Relaxed structures: Fm-3m ScAs(100) on Fm-3m BaO(100)

5 cells of ScAs(100) on 5 of BaO(100), with [03-1] along [01-3]; the film is strained by +0.8% and +0.8% in the plane and −0.1% along its normal. The learned potential PET-MAD placed the film on the substrate, for up to three pairs of terminations. DFT then relaxed up to 6 Å on each side of the interface, with the rest of the substrate held and the rest of the film rigid, and the same atoms of each slab alone.

The interface (25 As, 35 Ba, 35 O and 25 Sc atoms), relaxed in r2SCAN+rVV10:
120
Lattice="3.9007 7.8013 0 -7.8013 3.9007 0 0 0 44.8" pbc="T T F"
Ba -3.901 3.9 6.899
Ba 0 3.9 6.899
Ba -3.901 7.8 6.899
Ba -0.001 7.8 6.899
Ba 3.9 7.8 6.899
O -1.955 1.942 7.038
O -5.856 5.843 7.038
O -1.955 5.843 7.038
O 1.946 5.843 7.038
O -1.955 9.743 7.038
O -0.007 0.004 9.571
Ba -1.947 1.954 9.629
O -3.908 3.905 9.571
O -0.007 3.905 9.571
Ba -5.848 5.855 9.629
Ba -1.947 5.855 9.629
Ba 1.953 5.855 9.629
O -3.908 7.806 9.571
O -0.007 7.806 9.571
Ba -1.947 9.755 9.629
Ba 0 0 12.409
O -1.95 1.95 12.409
Ba -3.901 3.901 12.409
Ba 0 3.901 12.409
O -5.851 5.851 12.409
O -1.95 5.851 12.409
O 1.95 5.851 12.409
Ba -3.901 7.801 12.409
Ba 0 7.801 12.409
O -1.95 9.752 12.409
O 0 0 15.168
Ba -1.95 1.95 15.168
O -3.901 3.901 15.168
O 0 3.901 15.168
Ba -5.851 5.851 15.168
Ba -1.95 5.851 15.168
Ba 1.95 5.851 15.168
O -3.901 7.801 15.168
O 0 7.801 15.168
Ba -1.95 9.752 15.168
Ba 0 0 17.926
O -1.95 1.95 17.926
Ba -3.901 3.901 17.926
Ba 0 3.901 17.926
O -5.851 5.851 17.926
O -1.95 5.851 17.926
O 1.95 5.851 17.926
Ba -3.901 7.801 17.926
Ba 0 7.801 17.926
O -1.95 9.752 17.926
Ba -1.947 5.853 20.62
Ba -1.941 1.947 20.705
O -7.797 3.906 20.674
Ba -5.851 5.845 20.704
Ba 1.959 5.858 20.703
Ba -1.954 9.757 20.703
O -3.838 3.971 20.811
O -0.063 3.96 20.812
O -3.828 7.746 20.802
O -0.052 7.736 20.804
O -2.004 1.881 23.222
O 2.038 5.796 23.216
O -5.914 5.927 23.22
O -1.874 9.837 23.215
Ba -3.941 3.838 23.521
Ba -7.796 3.903 23.481
Ba 0.067 3.856 23.519
Ba -3.96 7.848 23.521
Ba 0.052 7.865 23.519
O -1.926 5.881 24.421
Sc -1.921 5.886 26.321
As -2.306 3.123 26.816
As 0.852 5.501 26.81
As -4.684 6.282 26.817
As -1.525 8.66 26.811
As -7.766 3.942 26.924
Sc 0.447 2.768 27.131
Sc -5.04 3.531 27.133
Sc 1.208 8.254 27.127
Sc -4.277 9.016 27.13
Sc -2.296 3.212 29.644
Sc 0.763 5.511 29.643
As -1.915 5.892 29.639
Sc -4.593 6.273 29.645
Sc -1.534 8.57 29.643
As 0.43 2.776 29.719
As -5.031 3.546 29.72
Sc -7.767 3.941 29.692
As 1.201 8.236 29.717
As -4.26 9.008 29.718
Sc 0.425 2.771 32.407
As -2.305 3.161 32.407
Sc -5.036 3.551 32.407
As -7.766 3.941 32.407
As 0.815 5.502 32.407
Sc -1.915 5.892 32.407
As -4.646 6.282 32.407
Sc 1.205 8.232 32.407
As -1.525 8.622 32.407
Sc -4.256 9.012 32.407
As 0.424 2.772 35.116
Sc -2.304 3.164 35.139
As -5.037 3.553 35.116
Sc -7.765 3.944 35.139
Sc 0.816 5.504 35.139
As -1.917 5.893 35.116
Sc -4.645 6.284 35.139
As 1.204 8.233 35.116
Sc -1.524 8.625 35.139
As -4.257 9.014 35.116
Sc 0.424 2.778 37.746
Sc -5.037 3.558 37.746
Sc -1.917 5.898 37.746
Sc 1.204 8.239 37.746
Sc -4.257 9.019 37.746
As -2.304 3.165 37.924
As -7.765 3.945 37.924
As 0.816 5.505 37.924
As -4.645 6.285 37.924
As -1.524 8.626 37.924

The strained slab of Fm-3m ScAs(100) alone (25 As and 25 Sc atoms), relaxed in r2SCAN+rVV10:
50
Lattice="3.9007 7.8013 0 -7.8013 3.9007 0 0 0 25.6" pbc="T T F"
As -2.304 3.164 7.274
As -7.765 3.944 7.274
As 0.816 5.504 7.274
As -4.645 6.284 7.274
As -1.524 8.625 7.274
Sc 0.426 2.774 7.458
Sc -5.035 3.554 7.458
Sc -1.915 5.895 7.458
Sc 1.206 8.235 7.458
Sc -4.255 9.015 7.458
As 0.426 2.773 10.096
Sc -2.304 3.163 10.055
As -5.034 3.553 10.096
Sc -7.765 3.943 10.055
Sc 0.817 5.503 10.055
As -1.914 5.893 10.097
Sc -4.644 6.283 10.055
As 1.207 8.233 10.096
Sc -1.524 8.624 10.055
As -4.254 9.014 10.096
Sc 0.427 2.771 12.8
As -2.303 3.161 12.8
Sc -5.034 3.551 12.8
As -7.764 3.941 12.8
As 0.817 5.501 12.8
Sc -1.913 5.891 12.8
As -4.644 6.282 12.8
Sc 1.207 8.232 12.8
As -1.523 8.622 12.8
Sc -4.254 9.012 12.8
As 0.426 2.772 15.509
Sc -2.303 3.164 15.532
As -5.035 3.552 15.509
Sc -7.764 3.944 15.532
Sc 0.818 5.504 15.532
As -1.915 5.893 15.509
Sc -4.643 6.284 15.532
As 1.206 8.233 15.509
Sc -1.523 8.624 15.532
As -4.255 9.013 15.509
Sc 0.426 2.777 18.139
Sc -5.035 3.558 18.139
Sc -1.915 5.898 18.139
Sc 1.206 8.238 18.139
Sc -4.255 9.018 18.139
As -2.302 3.165 18.317
As -7.763 3.945 18.317
As 0.818 5.505 18.317
As -4.643 6.285 18.317
As -1.522 8.626 18.317
